Relaxed structures from a DFT study of these cases:
- an O vacancy near the interface of amorphous Al2O3 on amorphous InGa3Zn2O8
- an O vacancy with added H near the interface of amorphous Al2O3 on amorphous InGa3Zn2O8

They can include metastable forms and reference structures, such as a clean host or a free molecule. Learned potentials proposed many of the starting structures, and made any amorphous part.

A periodic cell (Al52Ga30HIn10O157Zn20, charge +1), relaxed in r2SCAN:
270
Lattice="11 0 0 0 11 0 0 0 25.3497" pbc="T T T"
Ga 8.305 3.895 0.248
O 7.832 9.363 0.213
O 0.272 9.903 0.286
In 2.492 3.903 0.451
Zn 7.509 0.3 0.646
Zn 3.59 0.656 0.714
O 5.548 7.199 0.656
Ga 9.568 9.097 0.906
Ga 5.516 5.248 0.951
Ga 3.457 7.358 1
O 8.95 5.465 1.081
O 5.792 3.208 1.192
O 3.664 5.472 1.159
In 10.988 6.197 1.242
O 1.522 7.73 1.194
O 8.986 2.819 1.591
O 2.993 2.281 1.681
Zn 10.925 2.848 1.723
O 3.312 10.041 1.71
O 0.369 0.974 1.791
Zn 1.446 9.703 1.901
O 8.986 10.557 2.092
O 6.265 0.348 2.17
O 0.788 4.455 2.297
O 9.863 7.8 2.301
Ga 6.047 2.097 2.591
Zn 8.284 6.415 2.673
O 6.027 5.532 2.773
O 3.959 7.787 2.806
O 7.258 7.995 3.057
Ga 10.275 0.344 3.175
Zn 8.716 3.698 3.24
Ga 5.644 7.286 3.419
Ga 3.886 9.807 3.433
In 7.306 10.008 3.429
Ga 2.848 1.988 3.459
O 0.406 9.827 3.606
O 4.666 2.548 3.841
O 0.942 6.718 3.843
O 7.303 2.481 3.892
Zn 4.786 4.587 3.868
Ga 10.712 8.074 3.929
Ga 1.264 4.81 4.04
O 2.933 0.309 4.11
O 10.043 1.889 4.247
O 8.779 5.287 4.216
Zn 2.785 7.112 4.317
O 5.458 9.664 4.374
O 1.753 2.916 4.567
O 3.102 5.193 4.586
O 8.751 10.698 4.824
Ga 8.351 1.54 5.136
O 2.992 8.868 5.056
Zn 1.666 10.33 5.122
O 5.256 7.148 5.256
Ga 5.556 2.459 5.51
O 5.975 4.272 5.555
O 10.064 8.031 5.615
Zn 10.796 2.882 5.826
O 0.525 4.716 5.78
O 6.695 1.091 5.979
Ga 4.653 8.797 5.983
In 7.897 5.028 6.1
O 8.774 2.933 6.41
In 2.481 3.865 6.449
Zn 4.91 5.742 6.51
Zn 10.831 6.381 6.549
In 9.23 9.631 6.632
O 4.134 2.466 6.699
O 0.693 10.358 6.721
O 4.598 10.414 6.972
O 7.215 9.187 7.199
Ga 6.37 10.817 7.315
O 1.067 2.499 7.435
O 9.225 5.829 7.407
O 1.337 7.169 7.482
O 3.532 5.132 7.652
O 6.452 5.792 7.747
Zn 1.649 0.635 7.827
O 4.335 8.027 7.818
O 9.034 0.353 7.905
Ga 0.98 8.868 7.852
Ga 4.561 2.011 8.416
In 8.214 2.263 8.35
O 10.215 9.069 8.538
O 6.27 1.268 8.563
Zn 2.924 6.708 8.585
In 6.303 7.793 8.719
Ga 3.986 9.803 8.695
O 3.328 0.79 8.909
O 2.169 9.601 9.01
Ga 0.531 2.787 9.22
Ga 5.811 4.8 9.236
Zn 9.041 5.244 9.193
O 9.821 3.333 9.382
O 7.423 3.912 9.545
O 0.442 0.904 9.648
O 4.607 3.39 9.636
O 5.666 9.748 9.558
Ga 9.812 10.945 9.599
O 1.638 4.077 9.939
O 7.952 7.311 9.903
Ga 9.643 7.993 9.926
O 5.27 6.314 10.082
O 10.377 6.364 10.225
Zn 6.54 0.293 10.391
O 8.428 1.059 10.369
Zn 2.207 0.233 10.497
O 2.621 6.932 10.528
Ga 3.183 3.462 10.826
O 9.834 9.567 10.985
In 1.071 5.737 11.15
In 8.719 2.929 11.298
O 2.365 1.96 11.471
O 3.277 9.972 11.504
Zn 7.494 6.532 11.645
Ga 4.163 6.651 11.626
O 5.767 1.207 11.868
H 0.329 2.446 11.916
O 10.655 3.115 12.12
O 3.586 4.79 12.056
O 8.271 4.791 12.14
O 5.812 7.103 12.456
Ga 2.19 9.047 12.642
Zn 4.513 10.949 12.738
Ga 9.773 9.078 12.765
O 8.264 8.038 12.925
O 0.471 8.145 12.915
O 3.293 7.629 13.125
O 0.58 5.387 13.157
Ga 2.606 1.339 13.282
O 8.276 1.759 13.402
Ga 6.41 1.881 13.423
O 6.238 3.7 13.646
Ga 6.535 8.337 13.6
O 1.554 10.576 13.571
Zn 4.351 4.235 13.703
Al 0.087 3.789 13.796
Al 7.88 4.428 13.802
O 6.119 10.142 13.836
O 1.229 2.404 13.979
Al 0.579 6.831 14.16
O 9.683 10.129 14.295
O 9.435 3.949 14.564
Ga 9.239 0.921 14.763
O 7.454 5.792 14.819
Al 3.594 7.47 14.929
O 4.206 5.734 15.01
O 5.627 1.528 15.162
O 1.949 6.662 15.22
O 10.201 7.236 15.181
O 5.765 7.71 15.215
O 3.252 9.235 15.252
Al 1.868 10.35 15.298
O 3.308 3.419 15.388
Al 6.271 10.909 15.436
O 0.754 4.163 15.676
Al 5.837 5.907 15.717
Al 9.914 8.988 15.695
Al 1.337 2.396 15.79
Al 2.472 5.016 15.781
O 10.431 1.857 15.897
Al 8.674 6.565 15.884
O 7.94 0.278 15.993
O 2.231 0.9 16.018
Al 4.766 2.764 16.194
O 8.307 8.345 16.161
O 0.494 9.627 16.179
Al 9.755 3.543 16.372
O 5.793 4.216 16.526
O 5.626 9.825 16.629
Al 6.637 8.327 16.818
O 8.982 5.146 16.924
Al 3.992 9.275 16.913
O 8.07 2.818 16.959
O 3.972 7.531 17.011
O 6.808 6.461 17.197
Al 7.329 4.371 17.402
O 2.534 5.199 17.537
Al 7.936 1.172 17.567
O 4.304 1.947 17.657
O 1.531 2.549 17.728
O 2.773 10.173 17.666
Al 2.664 1.009 17.933
Al 1.035 9.581 17.933
Al 2.808 6.855 18.142
O 10.337 3.463 18.183
O 1.41 7.891 18.256
O 6.519 0.591 18.397
Al 1.221 4.29 18.406
O 9.377 0.826 18.516
O 6.911 8.562 18.549
O 10.287 9.106 18.458
O 0.895 0.246 18.631
Al 10.923 1.804 18.58
O 0.166 5.703 18.635
Al 9.508 5.032 18.989
Al 7.294 6.847 18.989
O 7.553 4.734 19.107
O 9.032 6.819 19.104
Al 10.777 7.42 19.059
Al 5.136 1.531 19.237
O 4.649 9.323 19.538
Al 9.491 10.305 19.473
Al 6.371 9.996 19.568
O 3.37 0.936 19.671
O 3.486 6.723 19.744
O 1.956 4.22 20.09
O 5.982 6.401 20.089
O 6.012 2.839 20.175
O 0.498 1.945 20.276
O 7.992 10.232 20.308
Al 1.018 0.192 20.532
Al 6.175 4.641 20.54
O 5.624 0.404 20.648
Al 4.894 7.807 20.553
O 2.087 9.74 20.6
O 9.853 4.685 20.703
Al 3.791 10.455 20.675
O 0.2 7.453 20.776
Al 2.997 5.474 20.859
O 10.457 10.43 20.895
Al 1.385 3.017 21.286
O 4.425 4.571 21.392
O 6.297 8.704 21.355
Al 6.627 1.685 21.554
Al 0.112 5.783 21.616
Al 1.746 8.159 21.569
O 3.635 8.207 21.84
O 8.306 2.357 21.948
Al 7.645 9.627 21.939
O 7.233 4.878 22.026
O 1.873 6.245 21.968
Al 8.893 4.194 22.116
O 1.065 0.463 22.322
O 2.761 2.446 22.283
O 0.508 3.993 22.423
O 3.921 10.898 22.507
Al 4.199 3.388 22.686
Al 10.664 10.233 22.67
O 7.059 0.138 22.799
O 9.13 9.07 22.763
O 5.676 2.448 22.869
O 9.816 5.951 22.854
Al 2.544 0.833 23.091
O 0.868 8.866 23.062
O 5.045 6.397 23.34
Al 6.613 5.775 23.427
Al 4.243 7.907 23.449
Al 5.4 10.815 23.518
Al 8.701 1.696 23.56
Al 9.299 7.463 23.559
O 10.02 0.546 23.947
O 9.307 3.569 23.915
O 7.609 7.131 23.998
Al 0.075 3.969 24.093
O 5.458 9.126 24.052
O 4.085 3.498 24.445
O 2.943 8.026 24.624
O 2.148 0.554 24.744
Al 5.721 2.583 24.773
O 6.684 4.614 24.816
Al 1.123 8.404 24.794
O 5.15 0.848 24.924
O 7.541 1.948 24.886
O 0.947 5.184 24.994
O 10.327 7.71 24.986
Al 6.618 8.207 25.038
O 0.573 2.613 25.113
Al 0.449 0.763 25.281

A periodic cell (Al52Ga30HIn10O157Zn20, charge +3), relaxed in r2SCAN:
270
Lattice="11 0 0 0 11 0 0 0 25.3497" pbc="T T T"
Ga 8.347 3.883 0.203
O 7.847 9.382 0.235
O 0.285 9.917 0.291
In 2.504 3.918 0.423
Zn 7.507 0.319 0.676
Zn 3.588 0.718 0.698
O 5.591 7.204 0.694
Ga 5.54 5.239 0.931
Ga 9.584 9.116 0.914
Ga 3.458 7.349 0.985
O 8.944 5.457 1.127
O 5.785 3.21 1.195
O 3.685 5.474 1.174
In 10.979 6.204 1.232
O 1.53 7.735 1.2
O 8.979 2.831 1.607
O 2.983 2.329 1.698
Zn 10.925 2.895 1.689
O 0.386 1.017 1.757
O 3.302 10.146 1.755
Zn 1.462 9.702 1.892
O 8.999 10.572 2.135
O 6.269 0.377 2.191
O 0.763 4.494 2.346
O 9.878 7.82 2.325
Ga 6.056 2.126 2.606
Zn 8.308 6.471 2.684
O 6.04 5.524 2.766
O 3.965 7.85 2.765
Ga 10.324 0.394 3.127
O 7.261 8.035 3.076
Zn 8.65 3.804 3.184
Ga 5.644 7.293 3.301
In 7.31 10.041 3.441
Ga 2.825 2.038 3.473
Ga 3.896 9.928 3.455
O 0.402 9.855 3.615
Zn 4.76 4.617 3.83
O 7.304 2.526 3.921
O 4.662 2.592 3.854
O 0.96 6.758 3.902
Ga 10.717 8.101 3.952
Ga 1.266 4.864 4.077
O 2.905 0.386 4.184
O 8.782 5.335 4.246
Zn 2.812 7.168 4.246
O 10.093 1.833 4.302
O 5.455 9.837 4.433
O 1.764 2.985 4.616
O 3.132 5.25 4.661
O 8.623 10.718 4.946
O 2.989 8.915 5.029
Ga 8.388 1.599 5.143
Zn 1.631 10.325 5.117
O 5.248 7.252 5.16
Ga 5.549 2.552 5.515
O 5.963 4.349 5.583
O 10.132 8.088 5.674
Zn 10.801 2.962 5.815
O 0.582 4.779 5.858
Ga 4.638 8.856 5.934
O 6.741 1.288 6.112
In 7.896 5.083 6.126
O 8.833 2.988 6.431
Zn 4.892 5.877 6.392
In 2.523 3.932 6.487
Zn 10.848 6.425 6.616
O 4.122 2.473 6.726
In 9.212 9.649 6.672
O 0.839 10.325 6.832
O 4.601 10.443 6.995
Ga 6.37 10.874 7.209
O 7.213 9.272 7.369
O 1.053 2.576 7.503
O 9.222 5.882 7.458
Zn 1.703 0.768 7.673
O 3.712 5.124 7.742
O 6.393 6.018 7.68
O 1.339 7.123 7.689
O 4.291 8.078 7.782
O 9.125 0.413 7.924
Ga 1.023 8.857 7.977
In 8.127 2.248 8.337
Ga 4.545 1.936 8.422
O 6.214 1.137 8.641
O 10.213 9.062 8.557
Zn 3.008 6.73 8.695
Ga 3.965 9.796 8.677
In 6.221 7.855 8.778
O 3.257 0.723 8.863
Ga 5.525 4.838 8.932
Zn 8.837 5.136 9.148
O 7.199 3.963 9.159
Ga 0.423 2.708 9.261
O 2.221 9.417 9.257
O 9.719 3.276 9.544
O 4.539 3.313 9.633
Ga 9.796 10.902 9.619
O 0.413 0.876 9.775
Ga 9.555 7.978 9.894
O 5.387 9.645 9.914
O 4.917 6.301 9.955
O 7.825 7.454 9.989
O 1.554 3.903 10.124
O 10.081 6.278 10.331
Zn 2.177 0.092 10.424
Zn 6.486 0.241 10.417
O 8.356 0.927 10.411
O 2.285 6.905 10.698
Ga 3.199 3.34 10.872
O 9.899 9.511 11.002
In 0.788 5.546 11.132
O 2.631 1.72 11.517
In 8.894 2.63 11.494
Zn 7.87 6.365 11.621
Ga 4.464 6.322 11.748
O 5.528 0.982 11.947
O 2.901 9.936 11.889
Ga 2.241 8.23 11.981
O 8.287 4.525 12.115
O 3.653 4.634 12.1
O 10.711 2.618 12.447
O 6.119 6.758 12.43
Zn 4.72 10.275 12.421
Ga 1.271 1.649 12.713
Ga 9.853 9.036 12.779
O 8.456 7.856 12.946
O 0.574 8.108 12.932
H 2.023 10.482 12.872
O 3.619 7.491 12.988
O 0.356 5.359 13.155
O 8.158 1.639 13.384
Ga 6.292 1.809 13.364
O 1.347 10.948 13.508
O 6.161 3.615 13.65
Ga 6.713 8.061 13.607
O 6.195 9.894 13.72
Zn 4.243 4.094 13.822
Al 7.814 4.344 13.798
Al 0.021 3.782 13.925
O 1.558 2.83 14.01
Al 0.527 6.795 14.181
O 9.679 10.073 14.3
O 9.357 3.92 14.601
Ga 9.227 0.882 14.735
O 7.447 5.756 14.789
Al 3.668 7.456 14.844
O 4.206 5.672 15.028
O 3.221 9.285 15.044
O 5.502 1.369 15.055
O 2.005 6.646 15.06
O 5.723 7.625 15.151
Al 1.847 10.435 15.193
O 10.227 7.217 15.275
Al 6.298 10.791 15.293
O 3.335 3.412 15.562
O 10.49 1.873 15.694
Al 5.843 5.826 15.718
Al 1.581 2.509 15.8
O 0.735 4.214 15.768
Al 2.503 5.074 15.808
Al 9.905 8.972 15.783
O 7.915 0.236 15.937
Al 8.665 6.514 15.893
O 2.294 0.919 15.969
O 8.247 8.302 16.085
O 0.53 9.656 16.093
Al 4.818 2.662 16.212
Al 9.771 3.49 16.385
O 5.847 4.122 16.497
O 5.623 9.783 16.524
Al 3.961 9.316 16.719
Al 6.596 8.281 16.802
O 8.955 5.089 16.928
O 3.917 7.582 16.892
O 8.093 2.733 16.96
O 6.767 6.435 17.179
Al 7.351 4.274 17.424
Al 7.938 1.087 17.547
O 2.549 5.259 17.545
O 2.804 10.157 17.603
O 4.348 1.867 17.664
O 1.584 2.545 17.722
Al 2.695 0.976 17.937
Al 1.061 9.581 17.85
Al 2.84 6.915 18.13
O 10.349 3.415 18.172
O 1.406 7.898 18.207
O 10.261 9.087 18.291
O 6.532 0.526 18.396
Al 1.239 4.298 18.381
O 9.416 0.772 18.45
O 6.904 8.543 18.518
O 0.935 0.224 18.598
Al 10.956 1.779 18.582
O 0.154 5.681 18.598
Al 9.508 5.015 18.99
Al 7.295 6.828 18.968
Al 10.784 7.402 19.001
O 7.555 4.72 19.105
O 9.034 6.813 19.056
Al 5.157 1.481 19.249
Al 9.52 10.255 19.419
O 4.683 9.321 19.573
Al 6.397 9.971 19.573
O 3.399 0.89 19.678
O 3.514 6.744 19.724
O 6.005 2.849 20.137
O 1.967 4.218 20.064
O 6.001 6.404 20.091
O 0.533 1.916 20.264
O 8.035 10.182 20.283
Al 1.056 0.163 20.512
Al 6.179 4.65 20.542
Al 4.92 7.806 20.569
O 2.112 9.709 20.585
O 5.696 0.408 20.678
O 9.846 4.671 20.701
O 0.218 7.454 20.713
Al 3.801 10.412 20.699
Al 3.01 5.477 20.826
O 10.501 10.373 20.835
Al 1.395 3.02 21.27
O 4.434 4.58 21.387
O 6.326 8.701 21.374
Al 6.626 1.753 21.504
Al 1.76 8.138 21.549
Al 0.117 5.79 21.586
O 3.658 8.205 21.845
O 8.306 2.333 21.949
O 1.885 6.251 21.93
Al 7.692 9.602 21.923
O 7.241 4.864 22.024
Al 8.901 4.162 22.136
O 1.089 0.424 22.301
O 2.771 2.439 22.264
O 0.529 4.005 22.404
O 3.951 10.895 22.51
Al 10.696 10.201 22.633
Al 4.202 3.388 22.676
O 9.165 9.06 22.747
O 9.861 6 22.825
O 7.167 0.131 22.854
O 5.683 2.438 22.855
Al 2.559 0.829 23.074
O 0.883 8.835 23.051
Al 6.639 5.775 23.428
O 5.072 6.409 23.373
Al 8.543 1.422 23.479
Al 4.267 7.92 23.455
Al 5.432 10.826 23.523
Al 9.326 7.468 23.561
O 10.019 0.498 23.905
O 9.311 3.686 23.914
O 7.637 7.13 24.011
Al 0.072 3.994 24.07
O 5.487 9.136 24.059
O 4.098 3.503 24.435
O 2.963 8.043 24.632
O 2.153 0.577 24.73
Al 5.744 2.599 24.77
O 6.69 4.598 24.811
Al 1.132 8.407 24.792
O 5.17 0.861 24.925
O 7.564 1.94 24.877
O 0.96 5.192 24.999
O 10.334 7.722 25.006
Al 6.645 8.21 25.045
O 0.563 2.63 25.091
Al 0.445 0.781 25.244

A periodic cell (Al52Ga30HIn10O157Zn20, charge +3), relaxed in r2SCAN:
270
Lattice="11 0 0 0 11 0 0 0 25.3497" pbc="T T T"
Ga 8.385 3.806 0.143
O 7.849 9.363 0.252
O 0.336 9.873 0.275
In 2.543 3.892 0.424
Zn 7.298 0.259 0.557
Zn 3.631 0.69 0.703
O 5.623 7.166 0.697
Ga 9.613 9.107 0.913
Ga 5.587 5.216 0.957
Ga 3.499 7.312 1.013
O 8.967 5.386 1.075
O 5.826 3.193 1.202
O 3.729 5.434 1.194
In 0.006 6.16 1.214
O 1.566 7.681 1.201
O 9.086 2.745 1.511
O 0.474 0.981 1.711
O 3.062 2.313 1.716
Zn 0.025 2.859 1.651
O 3.373 10.107 1.759
Zn 1.534 9.638 1.873
O 6.322 0.381 2.231
O 9.079 10.488 2.186
O 0.819 4.474 2.343
O 9.925 7.779 2.303
Ga 6.112 2.132 2.628
Zn 8.323 6.481 2.562
O 6.082 5.516 2.804
O 4.001 7.807 2.809
Zn 8.77 3.768 3.029
Ga 10.44 0.334 3.076
O 7.297 8.007 3.087
Ga 5.681 7.287 3.377
In 7.383 10.017 3.445
Ga 2.897 2.034 3.494
Ga 3.939 9.914 3.477
O 0.501 9.809 3.603
O 4.743 2.607 3.908
O 7.403 2.555 3.897
Zn 4.779 4.634 3.853
O 1.022 6.759 3.929
Ga 10.749 8.08 3.942
O 8.987 5.317 4.034
Ga 1.311 4.874 4.082
O 2.949 0.379 4.186
O 10.204 1.743 4.26
Zn 2.857 7.182 4.346
O 5.515 9.822 4.429
O 1.831 2.993 4.621
O 3.181 5.253 4.707
O 8.603 10.707 5.029
Ga 8.48 1.576 5.064
O 3.062 8.942 5.073
O 5.32 7.263 5.241
Zn 1.674 10.336 5.154
Ga 5.625 2.6 5.571
O 6.113 4.393 5.627
O 10.136 8.093 5.65
Zn 10.993 2.864 5.753
In 8.121 4.994 5.843
O 0.63 4.773 5.865
Ga 4.724 8.91 5.977
O 6.869 1.403 6.231
O 8.989 2.985 6.284
In 2.582 3.991 6.533
Zn 5.089 5.894 6.507
Zn 10.895 6.443 6.603
In 9.23 9.636 6.741
O 4.221 2.579 6.783
O 0.775 10.34 6.817
O 4.671 10.535 7.007
O 9.191 5.887 7.291
Ga 6.446 10.934 7.314
O 7.196 9.276 7.352
O 1.165 2.564 7.497
O 1.399 7.138 7.638
O 3.789 5.187 7.795
O 4.301 8.147 7.803
Zn 1.615 0.692 7.86
O 6.446 6.002 7.962
Ga 1.012 8.855 7.971
O 8.971 0.403 8.136
In 8.117 2.37 8.107
Ga 4.552 1.986 8.481
O 10.224 8.979 8.527
O 6.259 1.25 8.71
Zn 3.016 6.806 8.742
Ga 3.961 9.898 8.672
Zn 8.35 5.626 8.945
In 6.172 7.959 8.854
O 3.278 0.788 8.953
Ga 5.417 4.877 9.096
Ga 0.453 2.777 9.224
O 9.73 3.292 9.206
O 2.2 9.545 9.187
O 7.228 3.958 9.415
O 0.431 0.934 9.749
O 4.494 3.337 9.734
Ga 9.723 0.119 9.833
O 5.44 9.749 9.835
O 7.841 7.479 9.947
Ga 9.577 8.099 9.977
O 1.542 4.001 10.106
O 4.83 6.387 10.057
O 9.978 6.343 10.342
Zn 6.449 0.322 10.488
Zn 2.215 0.135 10.569
O 2.123 7.088 10.65
O 8.326 1.017 10.812
In 8.662 3.113 10.988
Ga 3.112 3.371 10.959
O 9.898 9.631 11.041
In 0.73 5.664 11.066
O 2.473 1.808 11.651
Zn 8.049 6.559 11.728
Ga 4.571 6.351 11.867
O 2.973 9.956 11.896
O 5.464 0.979 12.029
Ga 2.252 8.307 12.03
O 10.485 2.739 12.066
O 3.692 4.668 12.132
O 8.385 4.701 12.234
O 6.227 6.851 12.478
H 8.372 0.997 12.609
Ga 0.962 1.611 12.686
Zn 4.627 10.31 12.689
Ga 10.052 9.29 12.898
O 3.603 7.454 12.992
O 8.562 8.044 12.958
O 0.614 8.166 13.045
O 0.175 5.452 13.094
O 0.606 10.906 13.281
Ga 6.252 1.781 13.42
O 8.155 1.372 13.502
Al 10.663 3.817 13.487
O 6.215 3.589 13.6
Ga 6.825 8.146 13.693
Zn 4.254 4.071 13.829
Al 7.791 4.382 13.841
O 6.218 9.953 13.811
O 1.08 2.905 13.98
Al 0.444 6.806 14.218
O 9.505 9.96 14.543
O 9.302 3.803 14.617
O 7.444 5.755 14.843
Al 3.587 7.41 14.829
Al 1.624 10.392 14.757
O 3.109 9.275 14.854
Ga 9.311 0.74 14.961
O 4.198 5.654 15.03
O 1.953 6.532 15.015
O 5.515 1.391 15.115
O 5.723 7.623 15.163
O 2.2 0.877 15.375
O 3.275 3.351 15.439
O 10.205 7.172 15.407
Al 6.325 10.823 15.388
Al 1.403 2.388 15.706
Al 5.817 5.823 15.725
Al 2.463 4.995 15.809
O 10.472 1.804 15.904
Al 8.629 6.509 15.979
Al 9.878 8.909 16.042
O 0.565 9.604 15.985
O 7.894 0.252 16.082
Al 4.738 2.655 16.224
O 0.789 4.143 16.15
O 8.164 8.252 16.151
Al 9.807 3.479 16.427
O 5.812 4.09 16.476
Al 3.847 9.429 16.495
O 5.546 9.794 16.524
O 3.803 7.69 16.786
Al 6.488 8.263 16.818
O 8.085 2.741 17.033
O 8.941 5.055 16.954
O 6.696 6.382 17.218
Al 7.307 4.271 17.436
O 2.633 5.276 17.531
O 2.808 10.318 17.486
Al 7.918 1.12 17.649
O 4.314 1.884 17.708
O 1.586 2.328 17.671
Al 1.114 9.623 17.7
Al 2.731 0.991 18.116
Al 2.839 6.952 18.08
O 10.179 9.075 18.063
O 10.378 3.387 18.226
Al 1.188 4.282 18.157
O 1.409 7.965 18.196
O 6.497 0.51 18.427
O 9.405 0.765 18.509
O 0.153 5.697 18.518
O 6.827 8.505 18.53
Al 10.97 1.725 18.578
O 0.885 0.107 18.66
Al 10.795 7.392 18.939
Al 9.517 5.011 18.957
Al 7.276 6.805 18.978
O 9.027 6.823 19.012
O 7.539 4.73 19.116
Al 5.175 1.467 19.289
Al 9.538 10.204 19.373
O 4.667 9.322 19.613
Al 6.381 9.944 19.589
O 3.526 6.756 19.674
O 3.433 0.878 19.768
O 1.952 4.173 19.93
O 6.031 2.834 20.143
O 6.004 6.394 20.134
O 8.052 10.102 20.243
O 0.555 1.84 20.269
Al 1.024 0.086 20.539
Al 6.186 4.637 20.547
Al 4.917 7.791 20.572
O 2.13 9.681 20.623
O 5.736 0.394 20.718
O 9.843 4.682 20.669
Al 2.998 5.427 20.702
O 0.211 7.447 20.659
O 10.49 10.264 20.827
Al 3.803 10.37 20.758
Al 1.413 3.017 21.187
O 4.413 4.547 21.344
O 6.32 8.696 21.395
Al 6.653 1.745 21.513
Al 0.117 5.776 21.534
Al 1.771 8.092 21.524
O 1.891 6.207 21.831
O 8.335 2.305 21.933
O 3.665 8.169 21.858
Al 7.715 9.574 21.906
O 7.257 4.828 22.027
Al 8.928 4.139 22.11
O 2.759 2.416 22.233
O 1.077 0.347 22.326
O 0.548 3.986 22.343
O 3.962 10.88 22.537
Al 10.697 10.123 22.642
Al 4.193 3.364 22.652
O 5.683 2.418 22.847
O 9.888 5.969 22.81
O 9.167 9.014 22.758
O 7.208 0.099 22.864
O 0.886 8.749 23.043
Al 2.552 0.815 23.059
Al 6.657 5.739 23.429
O 5.089 6.367 23.377
Al 8.59 1.403 23.47
Al 4.286 7.878 23.46
Al 5.463 10.791 23.504
Al 9.346 7.424 23.565
O 10.038 0.451 23.912
O 9.365 3.632 23.87
Al 0.127 3.96 24.022
O 7.659 7.088 24.021
O 5.505 9.105 24.064
O 4.106 3.45 24.421
O 2.995 8 24.647
O 2.212 0.551 24.727
O 7.583 1.946 24.842
Al 5.772 2.605 24.751
O 6.704 4.551 24.799
Al 1.162 8.352 24.788
O 5.272 0.81 24.951
O 0.631 2.597 25.043
O 0.996 5.158 24.976
O 10.348 7.688 25.011
Al 6.665 8.175 25.041
Al 0.491 0.739 25.214
